Relaxed point defects in TlSn2Br5 (I4/mcm)

Each is one defect in a periodic cell, named by the atoms that it adds and removes. Nearby atoms may have rearranged, and its site needn't be the most stable one. Unless it was free, the lattice is the bulk crystal's, which may come from another functional.

In in place of one Sn atom (Br40InSn15Tl8, charge -1), relaxed in r2SCAN+rVV10:
64
Lattice="-8.2912 -8.2912 0 8.2912 -8.2912 0 0 0 14.2492" pbc="T T T"
Sn -1.343 -13.828 0.006
Sn -5.644 -6.966 -0.001
Sn 2.634 -7.017 0
Sn -1.476 -5.634 0.008
Br -4.087 -4.138 0.004
Br 1.359 -13.859 2.028
Br -1.427 -11.074 2.019
Br -5.521 -9.659 1.987
Br 2.944 -9.496 2.018
Br -2.823 -6.968 2.006
Br 5.559 -6.872 1.969
Br 1.35 -5.466 1.993
Br -1.325 -2.775 1.986
Tl 4.149 -12.309 3.491
Tl 0.094 -8.317 3.495
Tl 8.262 -8.308 3.518
Tl 4.138 -4.159 3.522
Br -1.314 -13.744 5.146
Br 1.341 -11.088 5.128
Br -1.317 -5.466 5.136
Br -2.831 -9.608 5.161
Br 5.467 -9.616 5.16
Br -5.456 -6.981 5.155
Br 2.818 -6.968 5.154
Br 1.318 -2.819 5.155
Sn 1.459 -13.91 7.112
Sn -1.469 -10.977 7.128
Sn -5.584 -9.722 7.123
Sn 2.713 -9.72 7.123
Br 0.001 -8.29 7.125
Br 8.282 -8.285 7.122
Sn -2.696 -6.823 7.114
Sn 5.604 -6.81 7.116
Sn 1.413 -5.591 7.115
Br 4.149 -4.153 7.122
Br -4.143 -4.146 7.117
Sn -1.436 -2.716 7.126
Br -1.314 -13.75 9.095
Br 1.346 -11.09 9.117
Br -2.836 -9.602 9.085
Br 5.466 -9.615 9.085
Br -5.458 -6.974 9.08
Br 2.818 -6.965 9.085
Br -1.321 -5.47 9.102
Br 1.316 -2.823 9.09
Tl 4.139 -12.339 10.749
Tl 0.092 -8.286 10.746
Tl 8.256 -8.296 10.724
Tl 4.141 -4.182 10.723
Br 1.365 -13.859 12.216
Br -1.426 -11.071 12.218
Br 2.944 -9.496 12.226
Br -2.821 -6.961 12.247
Br -5.517 -9.655 12.253
Br 5.555 -6.87 12.28
Br 1.349 -5.469 12.252
Br -1.328 -2.783 12.254
Br -4.152 -12.391 14.247
In 1.279 -11.151 14.239
Sn -2.842 -9.806 14.24
Sn 5.399 -9.792 14.236
Br -8.26 -8.274 14.242
Br 0.006 -8.231 14.247
Sn 1.37 -2.785 14.241

In in place of one Sn atom (Br40InSn15Tl8, charge +1), loosely relaxed in r2SCAN+rVV10:
64
Lattice="-8.2912 -8.2912 0 8.2912 -8.2912 0 0 0 14.2492" pbc="T T T"
Br 0.05 -16.523 0.005
Sn -1.653 -14.084 0.003
In 1.162 -11.282 0
Sn -2.755 -9.668 0.014
Sn 2.584 -6.888 0.004
Sn -1.446 -5.59 0.004
Br -4.011 -4.168 0.003
Sn 1.433 -2.683 -0.001
Br 1.368 -13.491 1.79
Br -1.072 -11.056 1.813
Br 2.542 -9.893 1.806
Br -5.427 -9.599 1.962
Br 5.34 -7.103 2.007
Br -2.841 -6.994 1.968
Br 1.353 -5.411 1.987
Br -1.272 -2.782 1.985
Tl 0.014 -8.267 3.59
Tl 4.074 -4.194 3.6
Tl -4.119 -4.125 3.595
Tl -0.052 -0.081 3.616
Br -1.337 -13.777 5.121
Br -2.794 -9.648 5.106
Br 5.48 -9.627 5.137
Br 2.813 -6.957 5.133
Br -5.501 -6.936 5.103
Br -1.326 -5.472 5.143
Br 1.343 -2.8 5.135
Br 1.323 -11.109 5.152
Sn 1.42 -13.888 7.121
Sn -1.442 -11.002 7.128
Sn 2.689 -9.754 7.13
Sn -5.553 -9.722 7.13
Br -0.002 -8.289 7.126
Sn -2.713 -6.843 7.12
Sn 5.592 -6.835 7.121
Sn 1.416 -5.606 7.121
Br -4.144 -4.148 7.125
Br 4.136 -4.146 7.125
Sn -1.451 -2.72 7.135
Br -0.001 -0.011 7.125
Br -1.338 -13.777 9.125
Br 1.324 -11.114 9.101
Br -2.794 -9.647 9.147
Br 5.474 -9.622 9.119
Br 2.814 -6.956 9.117
Br -5.5 -6.937 9.142
Br -1.327 -5.477 9.105
Br 1.344 -2.803 9.12
Tl -0.054 -0.064 10.637
Tl 0.012 -8.255 10.659
Tl 4.07 -4.204 10.651
Tl -4.119 -4.147 10.656
Br 5.341 -7.097 12.241
Br -5.435 -9.586 12.29
Br -2.848 -6.984 12.282
Br 1.353 -5.414 12.262
Br -1.271 -2.785 12.261
Br 1.378 -13.518 12.433
Br 2.542 -9.899 12.44
Br -1.057 -11.073 12.46
Br -4.08 -12.399 14.247
Sn 5.542 -9.843 14.245
Br -0.025 -8.148 14.244
Sn -5.51 -6.887 14.235

In in place of one Sn atom (Br40InSn15Tl8, atomic moments summing to 0.7 μB), relaxed in r2SCAN+rVV10:
64
Lattice="-8.2912 -8.2912 0 8.2912 -8.2912 0 0 0 14.2492" pbc="T T T"
Sn -1.534 -13.954 0.005
Sn -2.766 -9.787 0.003
Br -8.252 -8.256 0.007
Br 0.005 -8.231 0.001
Sn -5.629 -6.892 -0.001
Sn 2.61 -6.95 0.004
Sn -1.479 -5.63 0.006
Br 1.355 -13.669 1.932
Br -1.247 -11.079 1.942
Br 2.743 -9.701 1.944
Br -5.477 -9.645 1.975
Br -2.83 -6.981 1.995
Br 5.435 -7.008 1.994
Br 1.359 -5.452 1.986
Br -1.312 -2.776 1.981
Tl 4.132 -12.414 3.548
Tl 0.016 -8.311 3.547
Tl 4.109 -4.163 3.561
Tl -0.026 -0.047 3.575
Br -1.331 -13.771 5.138
Br 1.321 -11.113 5.148
Br -2.816 -9.629 5.135
Br 5.475 -9.622 5.144
Br -5.482 -6.958 5.131
Br 2.819 -6.963 5.142
Br -1.322 -5.471 5.143
Br 1.331 -2.812 5.146
Sn 1.418 -13.914 7.12
Sn -1.472 -11.007 7.131
Sn 2.686 -9.752 7.132
Sn -5.571 -9.738 7.131
Br 0.002 -8.29 7.126
Sn -2.705 -6.834 7.12
Sn 5.586 -6.847 7.122
Sn 1.412 -5.617 7.121
Br -4.142 -4.144 7.125
Br 4.146 -4.145 7.125
Sn -1.464 -2.725 7.131
Br 0.001 -0.001 7.125
Br -1.333 -13.772 9.111
Br 1.321 -11.118 9.106
Br -2.817 -9.627 9.12
Br 5.472 -9.617 9.109
Br -5.478 -6.957 9.112
Br 2.819 -6.96 9.107
Br -1.323 -5.475 9.105
Br 1.331 -2.816 9.109
Tl 4.135 -12.439 10.7
Tl 0.015 -8.293 10.704
Tl 4.102 -4.18 10.69
Tl -0.024 -0.023 10.679
Br 1.357 -13.688 12.305
Br -1.237 -11.086 12.316
Br 2.746 -9.7 12.299
Br -5.482 -9.633 12.274
Br -2.832 -6.977 12.259
Br 5.438 -7.006 12.257
Br 1.355 -5.456 12.264
Br -1.309 -2.777 12.264
Br -4.101 -12.412 14.245
In 1.321 -11.113 14.243
Sn 5.47 -9.816 14.242
Br -4.084 -4.143 14.245
Sn 1.382 -2.712 14.247
